Relaxed surfaces of Hf3ScS6 (C2/m)

Miller indices refer to the conventional cell with roughly a = 6.3 Å, b = 10.9 Å, c = 6.3 Å, beta = 109.5°. A slab's termination, or an adsorbate's site, needn't be the most stable one. Unless it was free, the lattice is the bulk crystal's, which may come from another functional.

A (001) slab (18 Hf, 36 S and 6 Sc atoms), relaxed in r2SCAN+rVV10:
60
Lattice="6.1858 0 0 0.0122 10.7211 0 0 0 33.0094" pbc="T T F"
Sc 5.657 9.814 7.933
S 0.536 0.959 8.949
S 0.541 7.951 8.918
S 3.486 9.812 8.886
S 3.604 2.656 9.014
S 3.602 6.254 9.028
S 0.518 4.459 9.051
Hf 4.616 4.453 10.427
Hf 4.632 0.811 10.459
Hf 1.526 2.622 10.484
Hf 1.507 6.329 10.487
Hf 4.658 8.092 10.456
Hf 1.578 9.798 10.462
S 2.594 0.878 12.011
S 5.647 2.662 11.981
S 2.568 4.462 11.972
S 5.665 6.237 11.988
S 2.581 8.065 12.02
S 5.681 9.798 12.013
Sc 0.517 0.87 13.54
Sc 3.608 6.278 13.507
S 4.621 0.897 14.976
S 1.552 2.692 15.012
S 4.644 4.452 14.969
S 1.528 6.248 14.975
S 4.656 8.046 15.024
S 1.577 9.806 14.983
Hf 2.623 0.879 16.504
Hf 5.635 2.715 16.504
Hf 2.581 4.464 16.505
Hf 5.712 6.213 16.506
Hf 2.538 8.049 16.506
Hf 5.68 9.824 16.505
S 0.505 0.882 17.985
S 3.633 2.679 18.034
S 0.517 4.476 18.04
S 3.609 6.236 17.997
S 0.54 8.031 18.033
S 3.597 9.843 18.026
Sc 1.553 2.649 19.503
Sc 4.645 8.058 19.47
S 2.581 0.862 20.989
S 5.682 2.691 21.021
S 2.593 4.466 21.037
S 5.7 6.265 21.028
S 2.568 8.049 20.999
S 5.678 9.851 20.996
Hf 3.654 2.598 22.523
Hf 3.635 6.306 22.526
Hf 3.595 9.851 22.548
Hf 0.504 0.835 22.553
Hf 0.545 4.474 22.582
Hf 0.53 8.116 22.551
S 1.559 2.674 23.981
S 4.643 4.468 23.958
S 1.557 6.272 23.995
S 4.621 0.977 24.092
S 4.625 7.968 24.06
S 1.687 9.837 24.123
Sc 5.702 9.834 25.076

A (001) slab (9 Hf, 18 S and 3 Sc atoms), relaxed in r2SCAN+rVV10 with the first 14 atoms held:
30
Lattice="6.1919 0 0 -3.0959 5.3553 0 0 0 31.5342" pbc="T T F"
Sc 5.162 0 12.028
S 3.087 0 13.544
S 0.011 1.802 13.503
S 3.107 3.553 13.503
Hf 1.036 0 15.029
Hf 4.132 1.832 15.029
Hf 1.036 3.524 15.029
S 5.176 0 16.515
S 2.061 1.802 16.556
S -1.035 3.553 16.556
Sc 3.102 0 18.031
S 1.027 0 19.547
S 4.143 1.802 19.506
S 1.047 3.553 19.506
S 5.155 0 7.52
S 2.058 1.785 7.506
S -1.038 3.57 7.506
Hf 3.086 0 8.956
Hf -0.001 1.79 8.953
Hf 3.095 3.565 8.953
S 1.038 0 10.5
S 4.12 1.793 10.499
S 1.024 3.562 10.499
Hf 5.234 0 21.047
Hf 2.05 1.855 21.029
Hf -1.046 3.5 21.029
S 3.17 0 22.528
S -0.042 1.873 22.609
S 3.054 3.482 22.609
Sc 1.027 0 23.576

A (10-1) slab (15 Hf, 30 S and 5 Sc atoms), relaxed in r2SCAN+rVV10:
50
Lattice="7.2876 0 0 0 10.7105 0 0 0 25.2434" pbc="T T F"
S 5.594 3.635 7.119
S 5.594 7.076 7.119
S 1.829 3.564 7.369
S 1.829 7.147 7.369
S 1.678 0 7.512
S 5.568 0 7.508
Hf 0.03 5.355 7.722
Sc 3.659 5.355 7.659
Hf 7.253 1.844 7.775
Hf 7.253 8.867 7.775
S 3.615 1.818 10.032
Hf 1.793 3.576 10.011
Hf 1.793 7.135 10.011
S 3.615 8.892 10.032
Hf 1.833 0 10.083
Sc 5.382 0 10.075
S 3.656 5.355 10.107
S 7.205 5.355 10.099
S 7.227 1.809 10.199
S 7.227 8.902 10.199
S 1.71 0 12.591
Hf 3.511 1.856 12.622
S 1.672 3.557 12.607
S 5.349 3.557 12.637
Hf 3.511 5.355 12.622
Sc 7.154 5.355 12.622
S 1.672 7.153 12.607
S 5.349 7.153 12.637
Hf 3.511 8.854 12.622
S 5.311 0 12.653
S 7.082 1.809 15.044
S 7.082 8.902 15.044
S 3.365 5.355 15.137
S 7.103 5.355 15.144
Sc 1.639 0 15.168
Hf 5.188 0 15.161
S 3.406 1.818 15.211
Hf 5.228 3.576 15.232
Hf 5.228 7.135 15.232
S 3.406 8.892 15.211
Hf 7.055 1.844 17.469
Hf 6.991 5.355 17.522
Hf 7.055 8.867 17.469
Sc 3.362 5.355 17.584
S 1.453 0 17.735
S 5.343 0 17.731
S 5.192 3.564 17.875
S 5.192 7.147 17.875
S 1.428 3.635 18.124
S 1.428 7.076 18.124

A (131) slab (15 Hf, 30 S and 5 Sc atoms), relaxed in r2SCAN+rVV10:
50
Lattice="8.1111 0 0 3.3892 9.6253 0 0 0 25.2654" pbc="T T F"
S 6.921 8.297 7.127
S 8.434 5.196 7.192
S 3.721 6.835 7.395
S 6.982 0.397 7.464
S 1.966 1.941 7.515
S 5.385 3.597 7.498
Sc 9.41 7.58 7.696
Hf 7.766 2.849 7.778
Hf 6.088 5.997 7.751
Hf 4.675 9.199 7.787
S 4.472 1.161 10.028
Hf 3.787 6.713 10.042
Hf 6.808 0.417 10.145
Hf 5.245 3.621 10.069
S 2.839 4.435 10.069
S 6.266 6.016 10.127
S 9.424 7.585 10.102
Sc 2.181 2.05 10.179
S 7.754 2.836 10.179
S 4.596 9.196 10.179
S 7.045 0.486 12.605
Hf 4.575 1.245 12.633
S 5.402 3.64 12.614
S 8.686 5.261 12.644
Sc 6.27 6.058 12.633
S 3.854 6.854 12.621
Hf 9.604 7.684 12.569
S 2.106 2.004 12.66
Hf 2.936 4.431 12.696
S 7.138 8.476 12.651
Sc 6.969 0.44 15.087
Hf 2.343 2.073 15.121
S 7.944 2.919 15.086
S 6.273 6.099 15.138
S 4.786 9.28 15.086
S 4.679 1.329 15.237
S 3.116 4.53 15.164
Hf 8.753 5.403 15.223
S 9.701 7.68 15.196
Hf 7.295 8.494 15.196
Hf 7.865 2.917 17.478
Hf 6.452 6.118 17.514
Hf 4.774 9.266 17.488
Sc 3.13 4.535 17.57
S 7.185 0.549 17.751
S 2.168 2.093 17.801
S 7.155 8.519 17.768
S 8.818 5.28 17.871
S 5.619 3.818 18.138
S 4.106 6.919 18.074
